Relaxed structures from a DFT study of interstitial As in ScAl7N8 (Cm)

They can include metastable forms and reference structures, such as a clean host or a free molecule. Learned potentials proposed many of the starting structures, and made any amorphous part.

A periodic cell (Al28AsN32Sc4, charge +2, atomic moments summing to 0.7 μB), relaxed in r2SCAN:
65
Lattice="-5.0116 6.3218 5.4805 5.0116 6.3218 -5.4805 -5.0257 6.3218 -5.484" pbc="T T T"
Al 0.004 11.013 -8.228
N -0.619 9.453 -7.428
Al -2.495 9.453 -7.308
Al -2.429 12.646 -7.311
N -0.537 12.624 -7.33
As -3.636 15.73 -5.923
Al 0.044 6.346 -5.502
Al -5.01 9.455 -5.48
N -3.069 9.455 -5.482
Sc -0.003 9.456 -5.502
N 2.07 9.454 -5.51
Al 0.041 12.562 -5.507
Sc -5.021 12.68 -5.47
N -2.921 12.706 -5.476
Sc -5.018 18.873 -5.473
Al 2.555 7.854 -4.664
Al -2.493 7.867 -4.591
Al -2.496 11.041 -4.589
N -0.628 7.792 -4.541
N -5.613 7.942 -4.541
N -5.615 10.966 -4.542
N -0.631 11.12 -4.542
N -5.769 17.291 -4.46
N -5.794 14.241 -4.447
Al -2.213 13.974 -4.301
Al -4.983 7.846 -2.788
N 1.91 7.831 -2.841
N -3.114 7.851 -2.793
Al -0.044 7.859 -2.788
Al -4.985 11.065 -2.789
N -3.116 11.06 -2.792
Al -0.043 11.051 -2.787
N -3.089 4.744 -2.682
Al -5.016 14.211 -2.745
N -3.094 14.162 -2.676
Al 0.071 4.748 -2.642
N 1.943 4.744 -2.639
Al -7.336 9.463 -2.432
N -5.567 9.455 -2.007
Al -2.613 9.456 -1.983
Al -2.449 3.132 -1.857
N -0.636 6.324 -1.913
N -0.724 9.456 -1.924
N -0.639 12.586 -1.913
N -0.538 3.134 -1.838
Al -2.52 6.33 -1.828
Al -7.443 12.585 -1.828
N -5.55 12.603 -1.841
Al -2.521 12.578 -1.824
N -3.067 6.282 -0.033
Al -0.958 9.441 0.018
Sc -5.114 9.456 0.014
N -2.906 9.453 -0.025
N -7.933 12.53 0.006
N -3.061 12.625 -0.025
N -7.287 9.451 0.606
Al -2.459 4.736 0.814
N -5.37 7.695 1.04
Al -2.673 7.788 1.015
Al -2.657 11.114 1.011
N -5.371 11.213 1.041
Al -7.227 11.252 1.167
N -3.103 4.764 2.632
Al -4.944 7.84 2.84
N -3.076 7.843 2.846

A periodic cell (Al28AsN32Sc4, charge +5), relaxed in HSE06:
65
Lattice="-5.0116 6.3218 5.4805 5.0116 6.3218 -5.4805 -5.0257 6.3218 -5.484" pbc="T T T"
Al 0.102 10.993 -8.165
N -0.618 9.484 -7.373
Al -2.479 9.433 -7.282
N -0.56 12.644 -7.276
As -2.373 12.643 -7.234
N -2.914 12.644 -5.537
Sc 0.034 9.444 -5.439
N 2.09 9.449 -5.435
Al -4.915 9.491 -5.411
N -2.972 9.492 -5.443
Sc -5.043 12.643 -5.417
Al -4.913 15.794 -5.413
N -2.971 15.794 -5.444
N 2.194 6.319 -5.319
Al 2.788 7.98 -4.584
N -5.424 7.984 -4.451
N -5.576 10.958 -4.493
Al -2.415 11.053 -4.487
N -0.556 11.132 -4.488
Al -2.415 14.234 -4.486
N -5.575 14.329 -4.493
N -5.416 17.303 -4.452
N -0.491 7.708 -4.401
Al -2.507 7.949 -4.443
Al 0.903 6.308 -3.984
N 1.927 4.917 -2.734
N 1.932 7.734 -2.727
Al -4.911 7.973 -2.686
Al -4.978 11.039 -2.735
N -3.071 11.076 -2.702
Al 0.023 11.096 -2.72
Al -4.979 14.247 -2.735
N -3.072 14.208 -2.7
Al -0.159 4.64 -2.556
N -3.012 4.72 -2.642
N -3.016 7.923 -2.643
Al -0.136 8.002 -2.559
Al -7.55 12.644 -2.021
N -0.553 6.323 -1.913
N -5.628 9.482 -1.89
N -5.636 12.643 -1.94
N -0.589 12.643 -1.889
Al -2.444 3.096 -1.765
Al -2.472 6.324 -1.779
Al -7.488 9.533 -1.802
Al -2.44 9.543 -1.767
Al -2.489 12.641 -1.782
N -0.523 3.083 -1.74
N -0.52 9.556 -1.743
Al -5.868 12.644 -0.15
N -2.992 6.322 0.044
Sc -4.973 9.52 0.042
N -2.918 9.515 0.045
Sc -9.921 12.645 -0.006
N -7.769 12.643 -0.016
Al -4.918 6.322 0.128
Al -2.434 4.704 0.944
Al -2.433 7.938 0.945
Al -2.215 10.982 0.895
N -5.568 7.833 0.993
Al -7.523 11.015 1.035
N -5.506 11.253 1.078
N -3.093 4.704 2.735
N -3.093 7.941 2.735
Al -4.988 7.868 2.76

A periodic cell (Al28AsN32Sc4, charge +4, net moment 1 μB), relaxed in HSE06:
65
Lattice="-5.0116 6.3218 5.4805 5.0116 6.3218 -5.4805 -5.0257 6.3218 -5.484" pbc="T T T"
Al 0.104 11.033 -8.15
N -0.638 9.512 -7.382
Al -2.523 9.474 -7.341
As -2.295 12.617 -7.181
N -0.405 12.718 -7.212
Sc -4.944 6.33 -5.47
N -2.786 6.343 -5.501
N -2.976 9.521 -5.461
Al -4.921 9.495 -5.407
Sc 0.018 9.456 -5.445
N 2.075 9.459 -5.416
Sc -5.016 12.646 -5.432
N -2.9 12.7 -5.45
Al -4.917 15.797 -5.413
N -2.986 15.8 -5.439
N 2.192 6.308 -5.313
Al 2.758 7.977 -4.551
Al -2.501 7.971 -4.47
N -5.565 10.968 -4.487
Al -2.411 11.082 -4.484
N -0.546 11.15 -4.481
N -5.568 14.327 -4.493
Al -2.411 14.261 -4.456
N -0.486 7.713 -4.413
N -5.441 7.998 -4.434
N -5.441 17.3 -4.441
Al 0.91 6.239 -3.95
N 1.725 4.644 -2.958
N 1.931 7.772 -2.723
N -2.989 7.931 -2.675
Al -4.884 7.993 -2.674
Al -4.973 11.056 -2.726
N -3.064 11.08 -2.695
Al 0.037 11.092 -2.716
N -3.083 14.222 -2.673
Al -4.989 14.263 -2.729
Al -0.174 4.581 -2.598
N -3.009 4.719 -2.647
Al -0.092 7.993 -2.574
Al -7.551 12.645 -2.009
N -0.534 6.299 -1.938
N -5.618 9.502 -1.882
N -0.59 12.636 -1.885
N -5.637 12.657 -1.934
Al -2.462 6.328 -1.791
Al -7.487 9.519 -1.797
Al -2.418 9.531 -1.798
N -0.505 9.547 -1.753
Al -2.494 12.647 -1.77
Al -2.46 3.101 -1.742
N -0.562 3.059 -1.714
Al -5.878 12.651 -0.143
N -2.953 6.315 0.049
Sc -4.951 9.529 0.049
N -2.897 9.463 -0.016
Al -4.879 6.347 0.145
Al -2.421 7.924 0.941
Al -2.254 10.931 0.882
Al -2.423 4.708 0.955
N -5.558 7.854 1.018
Al -7.537 11.024 1.021
N -5.585 11.245 1.042
N -3.081 4.705 2.745
N -3.09 7.918 2.731
Al -4.984 7.87 2.778

A periodic cell (Al28AsN32Sc4, charge +3), relaxed in HSE06:
65
Lattice="-5.0116 6.3218 5.4805 5.0116 6.3218 -5.4805 -5.0257 6.3218 -5.484" pbc="T T T"
Al 0.237 11.134 -8.167
N -0.62 9.478 -7.558
N -0.53 12.628 -7.359
Al -2.717 9.479 -7.256
Al -2.458 12.648 -7.341
Al -4.555 15.806 -5.667
Al -0.057 6.432 -5.52
N 1.896 6.357 -5.498
Sc -0.04 9.481 -5.528
N 2.024 9.482 -5.485
Al -0.058 12.53 -5.522
Sc -5.014 12.7 -5.467
N -2.912 12.656 -5.489
N -2.682 15.805 -5.526
Sc -5.016 18.904 -5.464
Al -5.019 9.482 -5.417
N -3.07 9.482 -5.436
Al 2.534 7.902 -4.567
N -5.613 7.941 -4.546
Al -2.49 7.899 -4.531
N -0.616 7.864 -4.512
N -5.613 11.022 -4.545
Al -2.489 11.065 -4.532
N -0.615 11.099 -4.512
Al -2.359 14.149 -4.518
N -5.25 14.475 -4.486
N -5.274 17.13 -4.487
As -6.362 15.792 -3.908
Al -4.961 7.91 -2.797
Al 0.029 7.897 -2.762
N 1.933 7.878 -2.759
Al -4.961 11.053 -2.796
Al 0.03 11.065 -2.762
N -2.926 4.746 -2.705
N 1.844 4.772 -2.673
N -3.069 7.914 -2.733
N -3.069 11.049 -2.734
Al -4.765 14.147 -2.683
N -2.918 14.217 -2.703
Al -0.062 4.789 -2.61
N -5.623 9.481 -2.099
Al -7.458 9.481 -2.024
N -0.621 6.384 -1.885
Al -7.471 12.635 -1.859
N -0.621 12.576 -1.883
N -5.542 12.656 -1.878
Al -2.389 3.161 -1.778
N -0.514 3.161 -1.78
Al -2.48 6.382 -1.808
Al -2.462 9.481 -1.819
N -0.485 9.481 -1.808
Al -2.478 12.58 -1.808
Sc -5.34 9.483 -0.141
N -3.232 9.483 -0.088
N -3.115 6.288 -0.015
N -7.926 12.628 -0.006
Al -2.477 4.741 0.914
Al -3.325 7.866 0.925
Al -3.315 11.099 0.92
N -5.401 7.76 0.997
Al -7.367 11.138 0.964
N -5.402 11.204 0.997
N -3.078 4.761 2.722
N -3.175 7.865 2.813
Al -5.08 7.851 2.874

A periodic cell (Al28AsN32Sc4, charge +2, net moment 1 μB), relaxed in HSE06:
65
Lattice="-5.0116 6.3218 5.4805 5.0116 6.3218 -5.4805 -5.0257 6.3218 -5.484" pbc="T T T"
Al 0.064 11.001 -8.125
N -0.644 9.427 -7.393
Al -2.529 9.418 -7.303
Al -2.456 12.615 -7.336
N -0.545 12.617 -7.319
Al -2.528 15.812 -7.31
Sc -0.006 9.394 -5.47
N 2.083 9.367 -5.472
Al -4.975 9.506 -5.501
N -3.068 9.461 -5.506
N -2.955 12.615 -5.506
Al 0.005 12.615 -5.476
Al -4.979 15.725 -5.507
N -3.076 15.767 -5.517
N 2.733 6.289 -4.893
Al -2.471 11.012 -4.664
Al -2.472 14.224 -4.671
N -0.741 7.803 -4.472
Al -2.66 7.954 -4.467
N -5.645 10.957 -4.545
N -0.6 11.103 -4.536
N -5.648 14.278 -4.545
N -5.383 8.049 -4.444
N -5.38 17.184 -4.444
Al 2.801 8.092 -4.314
Al 0.01 7.85 -2.752
Al -5.064 11.019 -2.789
N -3.105 11.001 -2.834
Al 0.041 11.005 -2.785
Al -5.06 14.214 -2.789
N -3.105 14.244 -2.849
Al 0.003 4.73 -2.747
N 1.928 4.679 -2.673
N 1.933 7.905 -2.681
N -3.08 4.682 -2.63
Al -4.945 7.91 -2.647
N -3.073 7.907 -2.638
Al -2.299 12.628 -2.45
Al -7.628 12.617 -1.987
N -0.539 12.617 -2.002
N -0.608 6.293 -1.941
N -5.653 9.484 -1.912
N -5.736 12.618 -1.92
Al -2.424 3.1 -1.824
N -0.531 3.123 -1.839
Al -2.487 6.294 -1.825
Al -2.422 9.488 -1.826
N -0.531 9.461 -1.848
As -3.61 12.559 -0.447
N -3.065 6.295 0
Sc 0.001 6.296 -0.019
Sc -5.023 9.515 0.014
N -2.928 9.549 0.008
N -7.932 12.612 -0.022
Al -5.988 12.596 0.016
Sc -0.101 12.618 0.019
Al -2.487 4.707 0.889
N -5.611 7.804 0.944
Al -2.489 7.88 0.891
Al -7.691 10.944 1.019
N -5.785 11.076 1.028
Al -2.206 10.811 1.182
N -3.102 4.69 2.688
Al -4.972 7.907 2.696
N -3.104 7.9 2.689

A periodic cell (Al28AsN32Sc4, charge +1, net moment 2 μB), relaxed in HSE06:
65
Lattice="-5.0116 6.3218 5.4805 5.0116 6.3218 -5.4805 -5.0257 6.3218 -5.484" pbc="T T T"
Al 0.058 10.991 -8.117
N -0.64 9.414 -7.384
Al -2.459 12.615 -7.357
Al -2.528 9.415 -7.316
N -0.55 12.614 -7.327
Al -2.528 15.813 -7.316
Sc 0.025 9.337 -5.466
N 2.119 9.394 -5.464
Al -4.979 9.516 -5.501
N -3.079 9.472 -5.526
Sc -4.999 12.614 -5.496
N -2.93 12.615 -5.522
Al -4.979 15.713 -5.5
N -3.079 15.757 -5.526
Al -0.987 6.294 -5.434
N 2.761 6.292 -4.893
Al -2.444 11.006 -4.679
Al -2.444 14.224 -4.679
N -0.569 11.081 -4.567
Al -2.711 7.967 -4.459
N -5.633 10.967 -4.533
N -5.632 14.261 -4.533
N -0.822 7.83 -4.426
N -5.358 8.058 -4.44
N -5.356 17.171 -4.439
Al 2.804 8.064 -4.341
N -3.085 10.982 -2.877
N -3.085 14.247 -2.876
Al -5.043 11.029 -2.775
Al 0.032 11.004 -2.8
Al -5.042 14.2 -2.775
Al -0.006 4.73 -2.748
N 1.926 4.675 -2.695
Al -0.006 7.856 -2.748
N 1.926 7.91 -2.695
N -3.09 4.682 -2.616
Al -4.955 7.916 -2.638
N -3.091 7.903 -2.616
Al -2.342 12.615 -2.393
Al -7.633 12.614 -1.979
N -0.555 12.614 -2.02
N -0.605 6.293 -1.929
N -5.651 9.493 -1.903
N -5.755 12.615 -1.923
Al -2.423 3.097 -1.823
N -0.531 3.12 -1.842
Al -2.488 6.293 -1.818
Al -2.423 9.488 -1.823
N -0.531 9.466 -1.842
As -3.669 12.604 -0.422
Al -4.996 6.293 -0.004
N -3.056 6.292 0.005
N -2.89 9.512 0.017
Sc -4.985 9.571 0.014
N -7.953 12.615 -0.022
Sc -0.126 12.615 0.014
Al -2.477 4.709 0.896
N -5.581 7.827 0.914
Al -2.476 7.874 0.896
Al -7.723 10.941 1.021
Al -2.205 10.841 1.141
N -5.835 11.077 1.054
N -3.11 4.691 2.69
Al -4.979 7.903 2.681
N -3.11 7.893 2.69

A periodic cell (Al28AsN32Sc4, net moment 1 μB), relaxed in HSE06:
65
Lattice="-5.0116 6.3218 5.4805 5.0116 6.3218 -5.4805 -5.0257 6.3218 -5.484" pbc="T T T"
Al 0.055 10.985 -8.112
N -0.642 9.404 -7.383
Al -2.465 12.614 -7.389
Al -2.532 9.404 -7.321
N -0.556 12.614 -7.334
Sc 0.03 9.31 -5.464
N 2.126 9.39 -5.463
Al -4.98 9.517 -5.502
N -3.084 9.47 -5.541
Sc -4.986 12.614 -5.495
N -2.918 12.614 -5.544
Al -4.98 15.711 -5.502
N -3.084 15.759 -5.541
Al -0.903 6.292 -5.381
N 2.834 6.292 -4.841
Al -2.431 11.001 -4.694
Al -2.431 14.227 -4.694
N -0.553 11.072 -4.586
Al -2.729 7.961 -4.461
N -5.638 10.972 -4.541
N -5.638 14.257 -4.541
N -0.862 7.862 -4.393
N -5.339 8.072 -4.431
N -5.338 17.157 -4.431
Al 2.808 8.042 -4.338
N -3.082 10.956 -2.926
N -3.082 14.273 -2.926
Al -5.027 11.032 -2.784
Al 0.018 11.019 -2.805
Al -5.027 14.197 -2.784
Al -0.016 4.717 -2.743
N 1.912 4.658 -2.691
Al -0.016 7.867 -2.743
N 1.913 7.927 -2.691
N -3.099 4.685 -2.602
Al -4.957 7.921 -2.632
N -3.099 7.9 -2.603
Al -2.418 12.614 -2.343
Al -7.605 12.614 -1.951
N -0.592 12.614 -2.031
N -0.603 6.292 -1.924
N -5.654 9.502 -1.902
N -5.734 12.614 -1.936
Al -2.429 3.088 -1.833
N -0.537 3.107 -1.837
Al -2.489 6.292 -1.816
Al -7.543 9.503 -1.84
Al -2.429 9.497 -1.833
N -0.537 9.478 -1.837
As -3.638 12.613 -0.417
Al -4.996 6.293 -0.014
N -3.058 6.292 0.005
N -2.885 9.517 0.018
Sc -4.981 9.598 0.017
N -7.934 12.614 -0.015
Sc -0.15 12.614 0.011
Al -2.482 4.709 0.897
N -5.564 7.834 0.894
Al -2.482 7.876 0.897
Al -7.741 10.945 1.02
Al -2.204 10.864 1.142
N -5.874 11.044 1.088
N -3.116 4.705 2.693
Al -4.994 7.887 2.676
N -3.116 7.88 2.693

A periodic cell (Al28AsN32Sc4, charge -1), relaxed in HSE06:
65
Lattice="-5.0116 6.3218 5.4805 5.0116 6.3218 -5.4805 -5.0257 6.3218 -5.484" pbc="T T T"
Al 0.066 11.008 -8.138
N -0.638 9.435 -7.389
Al -2.443 12.615 -7.341
N -0.534 12.617 -7.29
Al 2.582 9.24 -7.167
Al -2.519 9.41 -7.248
N 2.92 7.282 -6.048
N -2.932 6.317 -5.461
Sc 4.797 6.382 -5.52
Sc -0.005 9.397 -5.452
N -3.073 9.489 -5.451
Sc -4.975 12.64 -5.476
N -2.923 12.631 -5.517
Al -4.982 15.77 -5.475
N -3.077 15.799 -5.486
Al -0.758 6.354 -5.445
Al -4.97 9.521 -5.423
N 2.027 9.6 -5.381
As 1.587 6.138 -5.321
Al -2.453 11.053 -4.582
N -0.586 11.103 -4.553
Al -2.457 14.231 -4.63
N -5.584 11.009 -4.469
N -5.612 14.289 -4.521
N -5.488 17.262 -4.454
Al -2.683 7.942 -4.427
N -0.831 7.889 -4.399
Al 2.741 8.147 -4.434
N -5.393 8.079 -4.34
N -3.136 14.214 -2.903
Al 0.03 7.847 -2.753
N -3.044 11.035 -2.775
Al 0.081 10.978 -2.81
Al -5.027 14.203 -2.759
Al -0.012 4.714 -2.699
N 1.977 7.924 -2.678
Al -4.982 11.089 -2.688
N -3.079 4.65 -2.61
N 1.927 4.644 -2.62
Al -4.951 7.931 -2.589
N -3.083 7.892 -2.584
N -0.415 12.564 -2.112
Al -2.319 12.685 -2.122
N -0.599 6.293 -1.904
Al -7.631 12.623 -1.89
N -5.744 12.659 -1.897
N -0.523 3.099 -1.783
Al -2.493 6.266 -1.794
Al -7.5 9.501 -1.798
N -5.615 9.527 -1.85
Al -2.408 9.483 -1.791
N -0.507 9.455 -1.826
Al -4.993 6.304 0.033
N -3.047 6.302 0.042
N -2.884 9.37 0.038
Sc -4.946 9.579 0.047
Al -2.448 7.834 0.941
N -5.585 7.852 0.927
Al -2.441 4.777 0.968
Al -7.636 10.995 1.041
N -5.774 11.106 1.075
Al -2.297 10.731 1.162
N -3.058 4.695 2.743
Al -4.956 7.889 2.691
N -3.083 7.904 2.73

A periodic cell (Al28AsN32Sc4, charge -3), relaxed in HSE06:
65
Lattice="-5.0116 6.3218 5.4805 5.0116 6.3218 -5.4805 -5.0257 6.3218 -5.484" pbc="T T T"
N -1.293 12.613 -9.088
Al -0.091 11.186 -8.261
N -0.659 9.465 -7.467
Al -2.32 12.614 -7.482
Al -2.533 9.443 -7.354
Al -2.533 15.785 -7.353
Al 2.507 9.46 -7.326
N -0.401 12.615 -6.962
N -3.06 9.513 -5.562
N -2.935 12.614 -5.56
N -3.06 15.714 -5.562
Sc 0.01 9.397 -5.525
N 2.079 9.492 -5.476
Sc 4.805 6.293 -5.412
Al -2.448 11.041 -4.665
Al -2.448 14.188 -4.665
N -5.384 8.203 -4.636
N -5.61 11.028 -4.566
N -5.609 14.201 -4.566
N -5.379 17.026 -4.636
Al -2.728 7.937 -4.541
N -0.851 7.856 -4.521
N -0.581 11.055 -4.484
Al 2.775 7.94 -4.372
N -3.107 10.981 -2.884
N -3.107 14.247 -2.883
Al -0.061 4.742 -2.836
Al -5.103 7.721 -2.781
Al -0.06 7.842 -2.836
Al -5.035 11.018 -2.801
Al -5.034 14.211 -2.802
N 1.819 4.636 -2.695
N -3.178 4.709 -2.705
N -3.178 7.875 -2.706
N 1.82 7.948 -2.694
Al -0.004 10.99 -2.741
Al -2.438 12.614 -2.196
N -0.712 6.293 -2.009
N -5.67 9.443 -1.985
N -5.769 12.614 -1.982
N -0.579 12.615 -2.025
N -0.607 3.176 -1.894
N -0.607 9.408 -1.894
Al -7.64 12.614 -1.934
Al -2.615 6.293 -1.835
Al -2.505 9.446 -1.846
Al 0.054 3.288 -0.116
Sc 0.038 6.292 -0.12
Al 0.054 9.297 -0.117
N -7.997 12.615 -0.052
As -3.342 12.612 -0.124
N -2.93 9.414 0.005
Sc -5.001 9.511 -0.044
Al -5.72 12.614 -0.039
N -3.005 6.292 0.071
Al -4.923 6.293 0.21
Al -2.454 4.709 0.918
Al -2.453 7.875 0.918
Al -7.744 10.969 0.94
N -5.592 7.853 0.996
N -5.865 11.05 0.96
Al -2.234 10.966 1.109
N -3.129 4.696 2.713
Al -5.015 7.917 2.739
N -3.129 7.888 2.713

A periodic cell (Al28AsN32Sc4, charge -2, net moment 1 μB), relaxed in HSE06:
65
Lattice="-5.0116 6.3218 5.4805 5.0116 6.3218 -5.4805 -5.0257 6.3218 -5.484" pbc="T T T"
Al 0.019 10.997 -8.184
Al -2.417 12.613 -7.626
N -0.64 9.403 -7.407
Al -2.535 9.394 -7.326
Al 2.549 9.416 -7.315
N -0.476 12.613 -7.278
Sc -4.938 12.613 -5.577
N -2.886 12.612 -5.621
Sc 0.045 9.326 -5.48
N -3.067 9.492 -5.544
N 2.119 9.497 -5.473
N -3.068 15.733 -5.544
Sc 4.758 6.291 -5.402
Al -2.434 11.036 -4.695
Al -2.434 14.189 -4.695
N -5.61 11.024 -4.554
N -0.559 11.07 -4.568
N -5.61 14.201 -4.555
N -0.872 7.848 -4.459
Al -2.736 7.942 -4.51
N -5.349 8.168 -4.507
N -5.348 17.058 -4.508
Al 2.732 8.038 -4.374
N 3.219 6.29 -3.975
N -3.089 10.993 -2.902
N -3.089 14.232 -2.902
Al -0.059 4.708 -2.787
Al -0.059 7.873 -2.788
Al 0.012 11.017 -2.793
Al -5.022 11.053 -2.785
Al -5.022 14.173 -2.785
N 1.814 4.559 -2.682
N -3.12 4.679 -2.654
Al -4.993 7.907 -2.703
N -3.12 7.903 -2.654
N 1.814 8.022 -2.682
Al -2.423 12.613 -2.2
N -0.658 6.291 -1.976
N -0.571 12.613 -2.023
N -0.58 3.113 -1.863
N -5.652 9.501 -1.926
N -0.58 9.468 -1.863
Al -7.645 12.613 -1.923
N -5.77 12.613 -1.945
Al -2.543 6.291 -1.839
Al -7.546 9.51 -1.845
Al -2.462 9.488 -1.835
Al 0.055 3.246 -0.063
Al 0.055 9.335 -0.064
As -3.404 12.613 -0.147
Al -4.99 6.291 0.008
N -3.057 6.291 0.004
N -2.892 9.406 0.008
Sc -4.966 9.578 0.001
N -7.997 12.613 -0.025
Al -5.785 12.612 0.017
Al -2.46 4.742 0.902
N -5.571 7.833 0.912
Al -2.46 7.839 0.902
Al -7.749 10.961 0.97
N -5.884 11.055 1.022
Al -2.28 10.865 1.106
N -3.119 4.715 2.696
Al -4.999 7.886 2.687
N -3.119 7.866 2.696

A periodic cell (Al28AsN32Sc4, charge -5), relaxed in HSE06:
65
Lattice="-5.0116 6.3218 5.4805 5.0116 6.3218 -5.4805 -5.0257 6.3218 -5.484" pbc="T T T"
N -1.251 12.728 -9.115
Al -0.087 11.178 -8.296
N -0.627 9.446 -7.51
Al -2.293 12.608 -7.512
Al -2.502 9.423 -7.38
Al 2.466 9.415 -7.339
Al -2.532 15.787 -7.328
N -0.387 12.566 -6.997
N -2.903 9.445 -5.575
N -2.884 12.642 -5.591
Sc -0.072 9.414 -5.539
N 2.009 9.511 -5.484
N -3.064 15.734 -5.537
Sc 4.797 6.369 -5.421
N -5.349 8.335 -4.696
Al -2.477 11.037 -4.714
Al -2.456 14.186 -4.672
N -5.401 17.063 -4.662
N -5.627 14.192 -4.57
N -0.805 7.842 -4.506
Al -2.692 7.919 -4.545
N -0.599 11.065 -4.467
Al 2.814 8.022 -4.399
N -5.736 11.07 -4.398
N -3.129 10.968 -2.902
N -3.151 14.204 -2.911
N 1.912 4.607 -2.769
Al -5.1 7.765 -2.822
Al -0.051 7.865 -2.822
Al -5.057 14.175 -2.828
N -3.187 4.699 -2.71
N -3.194 7.881 -2.725
N 1.833 7.965 -2.703
Al -5.066 11.022 -2.745
Al -0.018 10.983 -2.729
Al -0.015 4.706 -2.557
Al -2.449 12.595 -2.231
N -0.706 3.007 -1.972
N -0.78 6.393 -2.026
N -0.599 12.585 -2.032
N -5.667 9.435 -1.912
Al -2.516 9.435 -1.865
N -0.618 9.421 -1.884
Al -7.627 12.606 -1.892
N -5.762 12.622 -1.893
Al -2.639 6.298 -1.837
Al 0.08 3.502 -0.215
Sc 0.06 6.159 -0.188
Al 0.037 9.287 -0.091
As -3.272 12.629 -0.128
N -2.934 9.391 -0.021
Sc -4.998 9.528 0.03
N -8.012 12.605 -0.023
Al -5.632 12.598 0.03
N -3.051 6.288 0.065
Al -4.952 6.276 0.183
Al -2.505 4.718 0.947
Al -2.443 7.845 0.903
N -5.596 7.827 0.963
Al -2.23 10.921 1.045
Al -7.686 10.984 0.966
N -5.816 11.067 1.057
Al -5.026 7.858 2.707
N -3.129 7.855 2.705
N -3.159 4.696 2.76

A periodic cell (Al28AsN32Sc4, charge -4, net moment 1 μB), relaxed in HSE06:
65
Lattice="-5.0116 6.3218 5.4805 5.0116 6.3218 -5.4805 -5.0257 6.3218 -5.484" pbc="T T T"
N -1.327 12.613 -9.102
Al -0.081 11.179 -8.243
N -0.662 9.462 -7.458
Al -2.333 12.614 -7.503
Al -2.534 9.449 -7.366
Al -2.534 15.779 -7.366
Al 2.513 9.445 -7.316
N -0.409 12.615 -6.975
N -3.058 9.526 -5.581
N -2.914 12.614 -5.567
N -3.058 15.703 -5.581
Sc 4.691 6.292 -5.455
Sc 0.028 9.325 -5.522
N 2.114 9.479 -5.464
Al -2.422 11.032 -4.682
Al -2.423 14.196 -4.682
N -5.291 8.217 -4.582
N -5.603 11.035 -4.553
N -5.603 14.193 -4.554
N -5.293 17.01 -4.582
N -0.914 7.85 -4.492
Al -2.814 7.934 -4.541
N -0.557 11.037 -4.512
Al 2.812 7.936 -4.388
N -3.094 10.979 -2.906
N -3.094 14.25 -2.906
Al -0.077 4.742 -2.832
Al -5.092 7.729 -2.761
Al -0.078 7.843 -2.832
Al -5.024 11.021 -2.777
Al -0.001 10.983 -2.762
Al -5.024 14.207 -2.777
N 1.806 4.636 -2.714
N -3.171 4.708 -2.669
N -3.171 7.877 -2.668
N 1.806 7.948 -2.714
Al -2.436 12.614 -2.208
N -0.581 12.614 -2.083
N -0.703 6.292 -1.986
N -5.674 9.445 -1.977
N -5.796 12.614 -1.991
N -0.602 3.168 -1.884
N -0.602 9.417 -1.884
Al -7.661 12.614 -1.931
Al -2.601 6.292 -1.82
Al -2.498 9.461 -1.836
As -3.378 12.615 -0.155
Al 0.061 3.292 -0.102
Sc 0.058 6.293 -0.102
Al 0.061 9.293 -0.103
N -8.02 12.614 -0.066
N -2.898 9.427 0.017
Sc -4.985 9.581 -0.041
Al -5.761 12.615 -0.031
N -3.001 6.292 0.078
Al -4.918 6.292 0.198
Al -2.447 4.706 0.923
Al -2.446 7.879 0.923
Al -7.824 10.973 0.939
N -5.569 7.87 0.969
N -5.924 11.057 0.988
Al -2.2 10.97 1.092
N -3.132 4.692 2.706
Al -5.012 7.924 2.719
N -3.132 7.893 2.706

A periodic cell (Al28AsN32Sc4, charge +5), relaxed in DD-RSH-CAM:
65
Lattice="-5.0116 6.3218 5.4805 5.0116 6.3218 -5.4805 -5.0257 6.3218 -5.484" pbc="T T T"
Al 0.095 10.989 -8.169
N -0.618 9.48 -7.373
Al -2.477 9.428 -7.278
N -0.569 12.645 -7.279
As -2.374 12.641 -7.237
Sc -4.91 6.323 -5.483
N -2.912 12.645 -5.544
Sc 0.038 9.444 -5.438
N 2.095 9.449 -5.436
Al -4.918 9.493 -5.409
N -2.973 9.49 -5.441
Sc -5.04 12.643 -5.421
Al -4.916 15.792 -5.411
N -2.972 15.795 -5.443
N 2.201 6.319 -5.316
Al 2.789 7.98 -4.585
N -5.427 7.988 -4.453
N -5.575 10.959 -4.491
Al -2.413 11.053 -4.489
N -0.557 11.132 -4.484
Al -2.413 14.235 -4.487
N -5.574 14.327 -4.491
N -5.419 17.299 -4.454
N -0.49 7.706 -4.403
Al -2.507 7.95 -4.44
Al 0.907 6.309 -3.991
N 1.928 4.925 -2.734
N 1.933 7.724 -2.726
Al -4.916 7.977 -2.69
Al -4.978 11.041 -2.735
N -3.07 11.076 -2.702
Al 0.025 11.095 -2.719
Al -4.978 14.245 -2.735
N -3.071 14.208 -2.7
Al -0.158 4.647 -2.559
N -3.018 4.719 -2.643
N -3.021 7.923 -2.644
Al -0.137 7.995 -2.562
Al -7.546 12.644 -2.022
N -0.561 6.323 -1.913
N -5.628 9.485 -1.891
N -5.639 12.643 -1.933
N -0.585 12.643 -1.889
Al -2.441 3.097 -1.766
Al -2.479 6.323 -1.779
Al -7.486 9.538 -1.799
Al -2.437 9.542 -1.767
Al -2.484 12.641 -1.785
N -0.521 3.091 -1.745
N -0.518 9.549 -1.747
Al -5.877 12.644 -0.145
N -2.997 6.322 0.045
Sc -4.969 9.519 0.042
N -2.912 9.515 0.044
N -7.769 12.643 -0.012
Al -4.924 6.322 0.132
Al -2.431 4.704 0.945
Al -2.43 7.938 0.945
Al -2.214 10.982 0.894
N -5.569 7.834 0.996
Al -7.522 11.014 1.039
N -5.504 11.255 1.077
N -3.092 4.706 2.736
N -3.092 7.94 2.736
Al -4.987 7.869 2.761
